Relaxed crystal structures

MoTe6O6F30 (P-1), relaxed in r2SCAN+rVV10:
{"group": "P-1", "cell": {"a": 8.779, "b": 8.776, "c": 8.813, "alpha": 68.18, "beta": 65.13, "gamma": 83.97}, "sites": [["Mo", "1a", 0, 0, 0], ["Te", "2i", 0.0016, 0.2419, 0.2492], ["Te", "2i", 0.3251, 0.7473, 0.0843], ["Te", "2i", 0.3324, 0.2474, 0.5924], ["O", "2i", 0.0066, 0.1845, 0.0608], ["O", "2i", 0.1238, 0.1291, 0.7546], ["O", "2i", 0.2028, 0.9343, 0.0271], ["F", "2i", 0.0025, 0.7076, 0.5648], ["F", "2i", 0.1037, 0.5691, 0.8191], ["F", "2i", 0.1085, 0.0539, 0.3207], ["F", "2i", 0.126, 0.621, 0.2315], ["F", "2i", 0.207, 0.3556, 0.1033], ["F", "2i", 0.2051, 0.8699, 0.6025], ["F", "2i", 0.2247, 0.4372, 0.5336], ["F", "2i", 0.3212, 0.7909, 0.2743], ["F", "2i", 0.3253, 0.2034, 0.4073], ["F", "2i", 0.3331, 0.7022, 0.8931], ["F", "2i", 0.3442, 0.2948, 0.7743], ["F", "2i", 0.4389, 0.5624, 0.143], ["F", "2i", 0.4438, 0.0588, 0.6475], ["F", "2i", 0.464, 0.638, 0.5612], ["F", "2i", 0.4738, 0.131, 0.061]]}

MoTeF12 (P21/m), relaxed in r2SCAN+rVV10:
{"group": "P2_1/m", "cell": {"a": 9.235, "b": 8.421, "c": 4.882, "beta": 90.01}, "sites": [["Mo", "2e", 0.1271, 0.25, 0.0869], ["Te", "2e", 0.6262, 0.25, 0.4115], ["F", "2e", 0.0096, 0.25, 0.7852], ["F", "2e", 0.2429, 0.25, 0.3918], ["F", "4f", 0.0143, 0.096, 0.2435], ["F", "4f", 0.2407, 0.0968, 0.9317], ["F", "2e", 0.5079, 0.25, 0.7134], ["F", "2e", 0.7445, 0.25, 0.1088], ["F", "4f", 0.5132, 0.0963, 0.2521], ["F", "4f", 0.7394, 0.096, 0.5689]]}

MoTeF10 (P21), relaxed in r2SCAN+rVV10:
{"group": "P2_1", "cell": {"a": 15.621, "b": 4.72, "c": 4.759, "beta": 96.44}, "sites": [["Te", "2a", 0.1036, 0, 0.0126], ["Mo", "2a", 0.3654, 0.8491, 0.6962], ["F", "2a", 1.0113, 0.285, 0.1697], ["F", "2a", 0.0662, 0.8116, 0.3217], ["F", "2a", 0.163, 0.6559, -0.0405], ["F", "2a", 0.1893, 0.1342, 0.2917], ["F", "2a", 0.2825, 0.0786, 0.8238], ["F", "2a", 0.2806, 0.636, 0.5053], ["F", "2a", 0.4489, 0.066, 0.8929], ["F", "2a", 0.4472, 0.6211, 0.5687], ["F", "2a", 0.363, 0.62, 0.0054], ["F", "2a", 0.3688, 0.0824, 0.3913]]}

Pb2MoTe2F26 (P-1), relaxed in r2SCAN+rVV10:
{"group": "P-1", "cell": {"a": 5.911, "b": 5.548, "c": 15.117, "alpha": 92.65, "beta": 84.52, "gamma": 88.64}, "sites": [["Pb", "1d", 0.5, 0, 0], ["Pb", "1c", 0, 0.5, 0], ["Mo", "1h", 0.5, 0.5, 0.5], ["Te", "2i", 0.0138, 0.0556, 0.2815], ["F", "2i", 0.3123, 0.3357, 0.0362], ["F", "2i", 0.8205, 0.1692, 1.0055], ["F", "2i", 0.501, -0.0715, 0.1256], ["F", "2i", 0.8972, 0.5757, 0.1254], ["F", "2i", 0.2783, 0.2236, 0.275], ["F", "2i", 0.7482, 0.8906, 0.2884], ["F", "2i", 0.8494, 0.3419, 0.2963], ["F", "2i", 0.1757, 0.7692, 0.2638], ["F", "2i", 0.0226, 0.0448, 0.4024], ["F", "2i", 1.0086, 0.0719, 0.1601], ["F", "2i", 0.7937, 0.5745, 0.4644], ["F", "2i", 0.4591, 0.796, 0.5592], ["F", "2i", 0.5936, 0.3705, 0.5997]]}

Cs2MoTeF12 (P1), relaxed in r2SCAN+rVV10:
{"group": "P1", "cell": {"a": 6.797, "b": 7.279, "c": 7.173, "alpha": 63.76, "beta": 67.02, "gamma": 65.08}, "sites": [["Cs", "1a", 0.253, 0.253, 0.253], ["Cs", "1a", 0.7754, 0.7346, 0.729], ["Mo", "1a", 1.0549, 0.9603, 1.0053], ["Te", "1a", 0.5287, 0.5076, 0.446], ["F", "1a", 0.3217, -0.04, 0.0333], ["F", "1a", 0.9544, 1.002, 0.2713], ["F", "1a", 0.2794, 0.7069, 0.9637], ["F", "1a", 1.0522, 0.2487, 0.8702], ["F", "1a", 0.0575, 0.9901, 0.7325], ["F", "1a", 0.7472, 0.111, 1.0103], ["F", "1a", 0.9114, 0.7433, 0.159], ["F", "1a", 0.389, 0.4467, 0.7404], ["F", "1a", 0.7944, 0.4063, 0.552], ["F", "1a", 0.2154, 0.5883, 0.4342], ["F", "1a", 0.464, 0.787, 0.4717], ["F", "1a", 0.5427, 0.2062, 0.5215]]}

K2MoTeF12 (P1), relaxed in r2SCAN+rVV10:
{"group": "P1", "cell": {"a": 6.48, "b": 7.241, "c": 6.954, "alpha": 58.44, "beta": 64.58, "gamma": 59.87}, "sites": [["K", "1a", 0.253, 0.253, 0.253], ["K", "1a", 0.7559, 0.7632, 0.7535], ["Mo", "1a", 0.0862, 0.9835, 0.994], ["Te", "1a", 0.5648, 0.5275, 0.4629], ["F", "1a", 0.2796, 0.1161, 0.7051], ["F", "1a", 0.3522, 0.958, 0.0781], ["F", "1a", 0.3198, 0.6792, 0.0237], ["F", "1a", 0.9836, 0.2758, 0.9943], ["F", "1a", 1.027, -0.0771, 0.797], ["F", "1a", 0.7473, 1.0784, 0.0674], ["F", "1a", 0.8265, 0.604, 0.1797], ["F", "1a", 0.3976, 0.4189, 0.7891], ["F", "1a", 0.825, 0.4253, 0.5965], ["F", "1a", 0.0186, 0.8245, 0.3179], ["F", "1a", 0.5001, 0.8111, 0.4898], ["F", "1a", 0.7382, 0.2057, 0.4773]]}

TaMoTeF15 (P-3), relaxed in r2SCAN+rVV10:
{"group": "P-3", "cell": {"a": 5.11, "c": 23.019}, "sites": [["Ta", "2d", "1/3", "2/3", 0.0913], ["Te", "2d", "2/3", "1/3", 0.2085], ["Mo", "2d", "1/3", "2/3", 0.4033], ["F", "6g", 0.6373, 0.6418, 0.0524], ["F", "6g", 0.0762, 0.7232, 0.1481], ["F", "6g", 0.9629, 0.3266, 0.2542], ["F", "6g", 0.0409, 0.6685, 0.3576], ["F", "6g", 0.627, 0.6672, 0.4489]]}
